Relaxed structures from a DFT study of these cases:
- an O vacancy with added F near the interface of orthorhombic Hf0.5Zr0.5O2(100) on amorphous SiO2
- an O vacancy near the interface of orthorhombic Hf0.5Zr0.5O2(100) on amorphous SiO2

They can include metastable forms and reference structures, such as a clean host or a free molecule. Learned potentials proposed many of the starting structures, and made any amorphous part.

A periodic cell (FHf25O174Si37Zr25, net moment 1 μB), relaxed in r2SCAN:
262
Lattice="11.3069 0 0 0.0483 11.343 0 0 0 25.8547" pbc="T T T"
O 9.707 8.013 0.025
O 2.89 6.037 0.124
O 11.239 10.276 0.064
O 6.752 1.085 0.151
O 4.975 7.666 0.212
O 7.286 8.855 0.236
O 9.329 1.889 0.259
O 0.377 6.811 0.296
O 4.888 4.126 0.397
O 2.502 10.961 0.427
Zr 9.135 4.143 0.934
Zr 2.445 1.875 0.956
Hf 1.116 5.012 0.959
Hf 3.595 9.318 1.072
Zr 11.316 8.61 1.216
Zr 4.655 5.859 1.275
Zr 6.854 10.709 1.264
Hf 10.482 0.624 1.436
Hf 5.931 2.792 1.354
Hf 8.241 7.414 1.396
O 8.818 10.75 1.733
O 4.273 1.61 1.778
O 10.938 3.705 1.818
O 6.609 6.202 1.845
O 1.895 8.462 1.879
O 7.707 3.334 2.421
O 2.042 3.423 2.449
O 5.338 10.098 2.398
O 0.959 1.101 2.467
O 3.203 5.595 2.633
O 8.913 5.622 2.573
O 9.919 7.938 2.57
O 6.505 1.035 2.737
O 4.192 7.917 2.651
O 11.05 10.251 2.698
O 0.709 6.154 2.921
O 5.302 4.042 3
O 7.497 8.689 2.958
O 9.802 1.635 3.102
O 3.038 10.726 3.055
Zr 4.62 0.524 3.625
Zr 0.277 2.863 3.617
Zr 7.075 5.127 3.643
Zr 2.448 7.346 3.62
Zr 9.285 9.709 3.728
Hf 7.965 1.827 4.016
Hf 3.444 4.092 4.011
Hf 10.317 6.313 4.016
Hf 5.67 8.603 3.961
Hf 1.275 10.897 3.988
O 3.509 2 4.455
O 10.346 4.251 4.51
O 5.837 6.542 4.462
O 1.254 8.8 4.493
O 8.105 11.114 4.522
O 0.52 1.295 5.037
O 5.084 10.348 5.034
O 7.31 3.567 5.056
O 2.771 5.823 5.112
O 9.585 8.102 5.061
O 1.693 3.567 5.232
O 8.485 5.839 5.215
O 6.192 1.307 5.329
O 3.954 8.094 5.254
O 10.73 10.392 5.277
O 4.699 4.26 5.713
O 0.202 6.527 5.715
O 6.98 8.819 5.671
O 2.486 11.09 5.727
O 9.18 2.022 5.757
Zr 2.322 1.813 6.292
Zr 9.122 4.091 6.3
Zr 4.591 6.355 6.282
Zr 0.091 8.639 6.275
Zr 6.869 10.902 6.293
Hf 10.381 0.641 6.615
Hf 8.138 7.433 6.593
Hf 3.667 9.688 6.615
Hf 5.872 2.888 6.662
Hf 1.379 5.141 6.658
O 6.448 6.231 7.103
O 1.945 8.561 7.126
O 4.154 1.74 7.187
O 10.966 3.976 7.165
O 8.697 10.835 7.171
O 0.842 1.134 7.606
O 9.909 7.957 7.646
O 7.639 3.438 7.722
O 3.161 5.662 7.692
O 5.422 10.24 7.666
O 8.799 5.693 7.845
O 11.052 10.222 7.831
O 2.01 3.397 7.941
O 4.298 7.985 7.859
O 6.547 1.162 7.978
O 0.766 6.266 8.345
O 7.527 8.563 8.328
O 9.78 1.755 8.427
O 5.251 3.956 8.423
O 3.08 10.816 8.382
Zr 6.957 5.228 8.918
Zr 2.522 7.437 8.884
Zr 9.233 9.742 8.892
Zr 4.763 0.647 8.972
Zr 0.194 2.888 8.959
Hf 10.225 6.43 9.187
Hf 1.232 10.828 9.151
Hf 5.713 8.713 9.293
Hf 7.947 1.934 9.355
Hf 3.438 4.045 9.354
O 1.213 8.767 9.646
O 5.704 6.615 9.68
O 10.327 4.361 9.834
O 3.539 1.973 9.998
O 8.293 11.28 9.972
O 0.64 1.215 10.119
O 9.619 8.161 10.239
O 2.733 5.827 10.26
O 5.162 10.468 10.27
O 7.315 3.708 10.416
O 8.423 5.984 10.405
O 10.725 10.385 10.371
O 3.902 8.214 10.54
O 6.199 1.462 10.63
O 1.607 3.544 10.636
O 7.033 8.954 10.944
O 11.321 6.55 11.03
O 4.676 4.306 11.05
O 2.26 10.834 11.125
O 9.173 2.207 11.152
Zr 2.186 1.552 11.527
Zr 9.056 4.283 11.507
Zr 4.462 6.414 11.453
Zr 0.16 8.673 11.458
Hf 10.01 0.414 11.679
Zr 6.761 10.965 11.69
Hf 8.253 7.568 11.841
Hf 1.232 5.255 11.861
Hf 5.917 3.049 12.108
O 6.399 6.391 12.155
O 1.861 8.23 12.286
Hf 3.377 9.526 12.316
O 0.276 1.473 12.626
O 10.861 3.976 12.562
O 8.486 11.107 12.606
O 3.017 5.789 12.834
O 9.902 8.198 12.889
O 3.486 0.952 12.968
O 8.79 5.819 13.001
O 11.004 10.337 12.961
O 6.103 1.27 13.139
O 5.202 10.38 13.112
O 7.456 3.817 13.234
O 4.627 7.755 13.182
O 1.897 3.26 13.272
Si 0.286 2.851 13.451
O 7.308 8.301 13.539
O 4.531 3.396 13.567
Si 6.12 7.255 13.572
Si 4.817 0.5 13.793
O 0.808 5.842 13.785
Si 10.362 9.283 14.029
Si 7.818 5.162 14.149
O 2.721 9.857 14.181
Si 2.292 6.097 14.324
Si 3.166 3.485 14.385
O 6.494 6.034 14.618
O 0.334 8.687 14.802
O 11.097 2.617 14.924
O 2.896 4.859 15.181
O 2.581 7.416 15.175
Si 1.902 8.89 15.167
O 9.252 9.619 15.157
O 4.785 0.677 15.417
O 2.848 2.317 15.466
O 8.701 4.97 15.482
O 0.402 0.24 16.109
Si 11.068 1.708 16.264
Si 4.103 1.835 16.361
O 9.54 7.333 16.415
O 5.023 3.187 16.496
O 9.495 1.536 16.607
Si 9.254 8.921 16.637
Si 9.421 5.752 16.716
O 1.823 9.439 16.7
O 10.799 4.959 17.043
O 7.47 3.117 17.224
Si 0.616 10.381 17.221
O 0.517 2.572 17.404
O 7.824 9.134 17.425
O 10.506 9.598 17.434
Si 6.021 3.639 17.689
Si 8.628 2.178 17.81
O 3.686 1.418 17.871
Si 11.031 3.778 18.148
O 6.102 5.216 18.084
O 8.646 5.597 18.112
O 7.895 0.999 18.628
O 1.108 11.206 18.554
O 9.651 3.091 18.688
Si 7.071 8.922 18.877
O 5.546 2.839 19.009
Si 7.333 5.83 18.985
O 5.451 9.06 19.133
Si 4.263 1.907 19.324
O 7.318 7.397 19.314
O 0.577 4.332 19.374
O 1.189 6.929 19.622
O 9.945 0.006 19.801
Si 8.346 0.125 19.902
O 7.733 9.998 19.887
O 0.58 9.491 19.955
O 4.785 0.615 20.117
O 3.065 8.693 20.298
O 3.282 2.711 20.353
O 7.441 5.047 20.388
Si 1.099 5.475 20.351
Si 1.521 8.271 20.472
Si 4.661 8.801 20.55
Si 11.095 10.676 20.739
O 2.578 5.146 20.883
O 7.975 0.919 21.239
O 5.031 4.444 21.181
O 0.722 0.437 21.343
O 5.188 7.475 21.322
Si 3.527 3.96 21.396
O 4.962 9.957 21.647
Si 4.654 0.196 21.678
Si 6.545 4.637 21.667
O 0.147 5.6 21.656
F 10.301 9.998 21.932
O 1.031 8.026 22.003
O 3.194 0.516 22.228
O 7.13 3.256 22.244
Si 7.205 1.662 22.419
Si 1.653 0.693 22.62
O 5.732 1.009 22.569
O 6.509 5.801 22.798
Si 0.442 6.718 22.799
Si 5.478 7.056 22.864
O 3.335 3.714 22.995
O 1.367 2.169 23.209
O 4.109 6.712 23.637
O 10.408 6.843 23.683
O 6.185 8.255 23.72
O 1.355 10.915 23.743
O 8.086 1.43 23.762
O 1.629 6.325 23.802
Si 2.514 2.894 24.136
Si 2.848 6.998 24.646
O 3.331 1.775 24.951
O 2.702 8.524 25.162
Si 5.904 8.697 25.234
Si 7.945 1.922 25.27
Si 10.214 6.48 25.267
Si 1.198 11.107 25.314
O 1.892 3.623 25.499
O 10.71 4.833 25.518
O 7.458 3.425 25.635
O 5.236 10.123 25.626
O 0.625 1.236 25.801
O 8.661 5.925 25.804

A periodic cell (FHf25O174Si37Zr25, net moment 1 μB), relaxed in r2SCAN:
262
Lattice="11.3069 0 0 0.0483 11.343 0 0 0 25.8547" pbc="T T T"
O 2.852 6.052 0.066
O 6.692 1.098 0.175
O 4.925 7.686 0.205
O 7.255 8.853 0.249
O 9.278 1.885 0.263
O 0.352 6.808 0.275
O 2.393 10.931 0.323
O 4.882 4.152 0.372
Zr 9.121 4.115 0.937
Zr 2.396 1.84 0.995
Hf 1.123 5.026 0.991
Hf 3.527 9.328 1.013
Zr 11.274 8.644 1.138
Zr 4.614 5.877 1.249
Hf 5.891 2.807 1.347
Zr 6.814 10.709 1.263
Hf 10.442 0.632 1.429
Hf 8.22 7.402 1.382
O 8.781 10.752 1.728
O 4.241 1.633 1.799
O 10.922 3.694 1.826
O 6.57 6.218 1.835
O 1.846 8.454 1.833
O 7.666 3.335 2.415
O 5.294 10.091 2.38
O 0.909 1.094 2.467
O 2.006 3.395 2.49
O 9.906 7.942 2.528
O 3.121 5.577 2.564
O 8.878 5.62 2.576
O 4.142 7.913 2.636
O 6.469 1.028 2.746
O 11.027 10.246 2.659
O 0.673 6.141 2.913
O 5.26 4.069 2.987
O 7.474 8.684 2.954
O 2.99 10.756 2.992
O 9.762 1.638 3.098
Zr 4.584 0.524 3.619
Zr 0.238 2.864 3.631
Zr 7.042 5.133 3.633
Zr 2.405 7.346 3.594
Zr 9.259 9.709 3.703
Hf 5.634 8.6 3.941
Hf 7.928 1.827 4.016
Hf 3.41 4.095 3.994
Hf 10.282 6.322 4.004
Hf 1.243 10.897 3.973
O 3.495 2.011 4.46
O 10.318 4.264 4.511
O 5.804 6.545 4.451
O 1.235 8.806 4.472
O 8.087 11.112 4.516
O 0.497 1.292 5.033
O 9.561 8.105 5.04
O 5.059 10.346 5.014
O 7.281 3.574 5.05
O 2.751 5.826 5.078
O 1.667 3.57 5.24
O 8.454 5.847 5.212
O 3.929 8.098 5.249
O 6.174 1.308 5.335
O 10.709 10.394 5.261
O 4.672 4.267 5.708
O 0.183 6.538 5.7
O 6.95 8.819 5.659
O 2.477 11.096 5.697
O 9.16 2.032 5.751
Zr 2.304 1.818 6.288
Zr 9.097 4.1 6.297
Zr 4.567 6.358 6.271
Zr 0.068 8.644 6.264
Zr 6.849 10.898 6.283
Hf 10.359 0.646 6.609
Hf 1.355 5.15 6.649
Hf 8.111 7.442 6.585
Hf 3.646 9.692 6.605
Hf 5.848 2.897 6.658
O 6.421 6.245 7.1
O 1.919 8.574 7.118
O 4.134 1.753 7.183
O 10.942 3.993 7.162
O 8.677 10.843 7.163
O 0.821 1.141 7.598
O 9.885 7.968 7.631
O 5.397 10.249 7.649
O 7.617 3.449 7.72
O 3.134 5.676 7.677
O 8.772 5.706 7.842
O 11.033 10.231 7.827
O 1.989 3.408 7.942
O 4.272 7.997 7.863
O 6.528 1.173 7.98
O 0.745 6.284 8.337
O 7.505 8.581 8.319
O 9.761 1.765 8.421
O 5.231 3.971 8.421
O 3.058 10.831 8.371
Zr 6.936 5.237 8.917
Zr 2.501 7.449 8.882
Zr 9.211 9.757 8.888
Zr 4.747 0.658 8.963
Zr 0.175 2.9 8.957
Hf 1.215 10.84 9.146
Hf 10.205 6.441 9.179
Hf 5.695 8.723 9.291
Hf 7.928 1.946 9.355
Hf 3.418 4.055 9.356
O 5.69 6.628 9.685
O 1.203 8.784 9.65
O 10.304 4.375 9.82
O 3.526 1.985 9.99
O 8.276 11.293 9.966
O 0.636 1.227 10.113
O 9.601 8.175 10.231
O 5.165 10.484 10.246
O 2.725 5.844 10.258
O 7.3 3.724 10.421
O 8.407 5.997 10.408
O 10.708 10.404 10.372
O 6.186 1.479 10.639
O 1.596 3.565 10.635
O 3.889 8.228 10.562
O 7.02 8.964 10.941
O 11.307 6.567 11.017
O 9.167 2.225 11.149
O 4.657 4.312 11.057
O 2.256 10.843 11.142
Zr 2.185 1.563 11.523
Zr 9.047 4.301 11.506
Zr 4.453 6.425 11.461
Zr 0.131 8.69 11.454
Hf 9.998 0.433 11.683
Zr 6.739 10.979 11.685
Hf 8.235 7.577 11.84
Hf 1.229 5.29 11.861
Hf 5.917 3.071 12.123
O 6.385 6.387 12.168
O 1.819 8.239 12.31
Hf 3.337 9.52 12.357
O 10.873 4.006 12.525
O 0.28 1.498 12.618
O 8.465 11.133 12.598
O 2.997 5.838 12.847
O 9.892 8.201 12.882
O 3.471 1.001 12.986
O 8.792 5.83 13.012
O 10.967 10.352 12.969
O 6.084 1.286 13.149
O 5.167 10.398 13.099
O 4.618 7.757 13.212
O 1.916 3.293 13.27
O 7.47 3.826 13.251
Si 0.302 2.89 13.418
O 7.29 8.311 13.528
O 4.556 3.456 13.591
Si 6.114 7.253 13.586
Si 4.798 0.513 13.796
O 0.789 5.864 13.79
Si 10.322 9.291 14.033
Si 7.839 5.17 14.173
O 2.685 9.873 14.222
Si 2.265 6.147 14.341
Si 3.181 3.537 14.39
O 6.516 6.046 14.638
O 0.285 8.735 14.847
O 11.098 2.692 14.885
O 9.161 9.573 15.122
O 2.896 4.91 15.185
O 2.512 7.458 15.228
Si 1.848 8.945 15.237
O 4.761 0.653 15.424
O 2.901 2.381 15.489
O 8.722 4.979 15.515
O 0.446 0.284 16.027
Si 11.151 1.761 16.204
Si 4.125 1.824 16.381
O 9.526 7.347 16.499
O 9.601 1.575 16.608
O 5.147 3.087 16.58
Si 9.184 8.94 16.631
Si 9.449 5.753 16.759
O 1.743 9.526 16.77
O 10.861 5.01 17.083
Si 0.515 10.492 17.222
O 0.644 2.635 17.304
O 7.576 2.92 17.445
O 7.759 9.121 17.436
O 10.377 9.754 17.368
Si 6.117 3.458 17.822
O 3.647 1.406 17.88
Si 8.84 2.075 17.934
Si 11.17 3.789 18.123
O 8.687 5.502 18.147
O 6.163 5.031 18.221
O 0.761 11.319 18.596
O 9.852 3.057 18.745
O 8.414 0.777 18.771
Si 7.087 8.854 18.915
Si 7.394 5.734 19.049
O 5.622 2.597 19.097
O 5.475 9.005 19.206
O 0.784 4.261 19.342
O 7.321 7.311 19.28
F 0.323 8.486 19.26
Si 4.256 1.776 19.354
O 1.588 6.713 19.753
O 7.809 9.859 19.954
O 4.609 0.402 20.095
Si 8.665 11.22 20.095
Si 0.459 11.119 20.181
O 3.105 8.296 20.28
O 3.375 2.635 20.431
Si 1.438 8.371 20.449
O 10.193 10.823 20.362
O 7.564 5.024 20.489
Si 1.214 5.268 20.485
Si 4.664 8.646 20.582
O 1.458 9.999 20.733
O 0.778 1.028 21.149
O 5.124 4.41 21.136
O 2.602 4.957 21.182
O 8.084 0.777 21.309
O 5.323 7.381 21.349
Si 3.688 3.83 21.511
O 0.107 5.46 21.633
Si 4.549 0.076 21.684
Si 6.617 4.561 21.712
O 4.752 9.817 21.706
O 0.704 7.95 21.854
O 7.136 3.128 22.225
O 3.162 0.545 22.312
Si 7.211 1.529 22.406
Si 1.608 0.905 22.536
O 5.738 0.86 22.46
Si 0.334 6.656 22.737
O 6.52 5.682 22.888
Si 5.519 6.968 22.905
O 3.656 3.592 23.124
O 1.47 2.362 23.232
O 4.104 6.685 23.618
O 1.121 11.133 23.61
O 1.593 6.383 23.701
O 10.326 6.722 23.659
O 6.215 8.183 23.749
O 8.019 1.334 23.8
Si 2.655 2.903 24.221
Si 2.81 7.002 24.583
O 3.35 1.711 25.032
O 2.672 8.53 25.094
Si 5.884 8.692 25.232
Si 1.089 11.182 25.212
Si 7.891 1.91 25.276
Si 10.193 6.435 25.262
O 10.713 4.804 25.537
O 7.43 3.423 25.618
O 1.985 3.624 25.572
O 5.213 10.125 25.593
O 0.567 1.29 25.804
O 8.647 5.891 25.818
O 9.674 7.99 25.83
O 11.152 10.318 25.834

A periodic cell (FHf25O174Si37Zr25, net moment 1 μB), relaxed in r2SCAN:
262
Lattice="11.3069 0 0 0.0483 11.343 0 0 0 25.8547" pbc="T T T"
O 9.68 7.993 0.006
O 11.183 10.269 0.034
O 6.727 1.065 0.16
O 2.863 6.004 0.158
O 4.937 7.65 0.226
O 7.256 8.838 0.245
O 9.303 1.883 0.284
O 0.335 6.778 0.312
O 4.866 4.109 0.402
O 2.44 10.918 0.387
Zr 9.107 4.123 0.942
Hf 1.084 4.969 0.936
Zr 2.418 1.841 0.957
Hf 3.553 9.3 1.065
Zr 11.292 8.604 1.19
Zr 4.64 5.837 1.29
Zr 6.832 10.69 1.274
Hf 10.462 0.612 1.437
Hf 5.909 2.776 1.361
Hf 8.226 7.4 1.397
O 8.798 10.739 1.737
O 4.25 1.591 1.775
O 10.913 3.685 1.819
O 6.593 6.192 1.85
O 1.86 8.441 1.88
O 7.69 3.321 2.428
O 2.026 3.418 2.436
O 5.317 10.087 2.406
O 0.938 1.092 2.461
O 8.896 5.612 2.578
O 9.909 7.928 2.559
O 6.484 1.024 2.745
O 3.213 5.589 2.668
O 4.16 7.92 2.659
O 11.038 10.237 2.687
O 0.702 6.123 2.93
O 5.29 4.026 3.005
O 7.482 8.68 2.959
O 3.011 10.723 3.031
O 9.787 1.619 3.11
Zr 4.598 0.512 3.623
Zr 0.263 2.859 3.618
Zr 2.423 7.331 3.622
Zr 7.061 5.119 3.65
Zr 9.271 9.701 3.724
Hf 7.95 1.819 4.021
Hf 3.431 4.084 4.024
Hf 10.309 6.304 4.013
Hf 5.65 8.595 3.963
Hf 1.257 10.889 3.986
O 3.493 1.992 4.453
O 10.33 4.243 4.51
O 5.823 6.535 4.463
O 1.243 8.799 4.497
O 8.092 11.105 4.522
O 0.509 1.29 5.035
O 5.067 10.344 5.035
O 7.297 3.563 5.063
O 2.755 5.82 5.13
O 9.574 8.098 5.057
O 1.68 3.563 5.234
O 8.473 5.836 5.218
O 6.183 1.302 5.337
O 3.945 8.089 5.264
O 10.716 10.39 5.275
O 4.687 4.257 5.718
O 0.187 6.526 5.716
O 6.966 8.817 5.671
O 2.476 11.088 5.72
O 9.168 2.021 5.761
Zr 2.311 1.81 6.293
Zr 9.111 4.091 6.303
Zr 4.579 6.354 6.288
Zr 0.08 8.639 6.276
Zr 6.858 10.898 6.294
Hf 10.371 0.642 6.617
Hf 8.129 7.434 6.593
Hf 3.656 9.688 6.618
Hf 5.864 2.887 6.669
Hf 1.37 5.143 6.664
O 6.437 6.237 7.106
O 1.934 8.563 7.129
O 4.144 1.744 7.186
O 10.956 3.981 7.164
O 8.686 10.841 7.172
O 0.831 1.139 7.608
O 9.897 7.965 7.646
O 7.631 3.443 7.729
O 3.154 5.666 7.704
O 5.41 10.245 7.668
O 8.788 5.701 7.847
O 11.043 10.228 7.835
O 2 3.403 7.944
O 4.287 7.991 7.868
O 6.536 1.17 7.987
O 0.758 6.277 8.347
O 7.519 8.573 8.327
O 9.77 1.762 8.43
O 5.244 3.963 8.428
O 3.069 10.825 8.381
Zr 6.949 5.236 8.921
Zr 2.512 7.449 8.889
Zr 9.222 9.755 8.896
Zr 4.753 0.655 8.975
Zr 0.181 2.901 8.963
Hf 10.216 6.443 9.187
Hf 1.222 10.845 9.153
Hf 5.708 8.723 9.297
Hf 7.937 1.946 9.362
Hf 3.429 4.059 9.357
O 5.701 6.626 9.686
O 1.213 8.787 9.653
O 10.311 4.376 9.824
O 3.53 1.986 9.99
O 8.283 11.294 9.972
O 0.632 1.231 10.126
O 9.614 8.177 10.242
O 2.732 5.845 10.269
O 5.156 10.479 10.272
O 7.306 3.725 10.427
O 8.417 6.002 10.409
O 10.718 10.404 10.375
O 6.191 1.478 10.644
O 1.606 3.567 10.638
O 3.899 8.224 10.55
O 7.032 8.971 10.944
O 11.319 6.571 11.025
O 4.665 4.315 11.062
O 2.267 10.858 11.132
O 9.172 2.229 11.155
Zr 2.188 1.576 11.528
Zr 9.051 4.306 11.509
Zr 4.465 6.425 11.462
Zr 0.15 8.693 11.461
Hf 10.015 0.439 11.684
Zr 6.757 10.984 11.695
Hf 8.252 7.587 11.846
Hf 1.242 5.293 11.865
Hf 5.917 3.072 12.129
O 6.399 6.406 12.165
O 1.849 8.252 12.297
Hf 3.376 9.534 12.311
O 10.877 4.019 12.524
O 0.282 1.508 12.633
O 8.484 11.134 12.604
O 3.017 5.834 12.851
O 9.903 8.217 12.897
O 3.492 1.018 12.973
O 8.795 5.841 13.008
O 10.993 10.362 12.964
O 5.185 10.413 13.107
O 6.106 1.295 13.158
O 7.465 3.841 13.249
O 4.63 7.777 13.192
O 1.908 3.305 13.278
Si 0.293 2.903 13.426
O 7.304 8.328 13.535
O 4.549 3.451 13.597
Si 6.122 7.276 13.579
Si 4.81 0.529 13.799
O 0.804 5.884 13.789
Si 10.348 9.311 14.037
Si 7.83 5.188 14.165
O 2.719 9.895 14.172
Si 2.283 6.15 14.339
Si 3.173 3.536 14.399
O 6.506 6.063 14.63
O 0.323 8.748 14.832
O 11.056 2.725 14.887
O 2.892 4.911 15.194
O 2.554 7.472 15.203
Si 1.895 8.958 15.181
O 9.217 9.624 15.151
O 4.771 0.692 15.424
O 2.864 2.369 15.485
O 8.712 5.007 15.502
O 0.383 0.316 15.976
Si 11.077 1.787 16.202
Si 4.106 1.85 16.379
O 9.548 7.372 16.459
O 9.521 1.593 16.594
O 5.054 3.176 16.552
Si 9.24 8.96 16.649
Si 9.427 5.788 16.744
O 1.819 9.578 16.698
O 10.819 5.022 17.071
Si 0.577 10.515 17.141
O 0.557 2.637 17.328
O 7.501 3.093 17.317
O 10.482 9.712 17.394
O 7.819 9.153 17.457
Si 6.044 3.599 17.762
O 3.677 1.407 17.884
Si 8.701 2.181 17.853
Si 11.092 3.815 18.132
O 8.639 5.591 18.124
O 6.103 5.172 18.172
O 0.89 11.34 18.509
O 8.08 0.946 18.67
O 9.738 3.1 18.708
Si 7.088 8.921 18.917
Si 7.349 5.822 19.03
O 5.574 2.749 19.056
O 5.462 9.043 19.171
Si 4.266 1.847 19.349
O 7.323 7.391 19.342
O 0.678 4.313 19.353
O 1.351 6.876 19.681
O 7.734 10.002 19.929
Si 8.436 0.078 19.98
O 0.561 9.345 20.002
Si 0.304 10.95 19.961
O 4.727 0.525 20.131
F 10.095 8.222 20.14
O 10.062 11.232 20.077
O 3.306 2.647 20.4
O 7.483 5.053 20.439
Si 1.176 5.423 20.382
O 3.076 8.775 20.404
Si 1.568 8.211 20.561
Si 4.691 8.796 20.598
O 2.63 5.075 20.957
O 0.995 0.376 21.15
O 5.088 4.357 21.21
O 8.011 0.932 21.259
O 5.158 7.435 21.346
Si 3.582 3.889 21.443
Si 4.706 0.154 21.712
Si 6.588 4.62 21.709
O 0.179 5.541 21.655
O 5.086 9.928 21.693
O 1.078 7.96 22.084
O 7.219 3.268 22.303
O 3.276 0.405 22.364
Si 7.249 1.67 22.439
O 5.761 1.05 22.544
Si 1.706 0.63 22.566
O 6.496 5.782 22.837
Si 0.442 6.643 22.82
Si 5.45 7.022 22.891
O 3.397 3.648 23.04
O 1.404 2.117 23.134
O 4.08 6.668 23.658
O 10.393 6.79 23.678
O 6.152 8.226 23.74
O 1.244 10.907 23.684
O 8.097 1.387 23.792
O 1.601 6.224 23.851
Si 2.509 2.834 24.13
Si 2.815 6.945 24.665
O 3.3 1.713 24.965
O 2.655 8.476 25.162
Si 5.871 8.678 25.249
Si 7.925 1.901 25.288
Si 10.185 6.449 25.266
Si 1.139 11.097 25.269
O 1.867 3.579 25.476
O 10.679 4.798 25.511
O 7.431 3.405 25.64
O 5.201 10.105 25.634
O 0.588 1.225 25.783
O 8.636 5.903 25.811
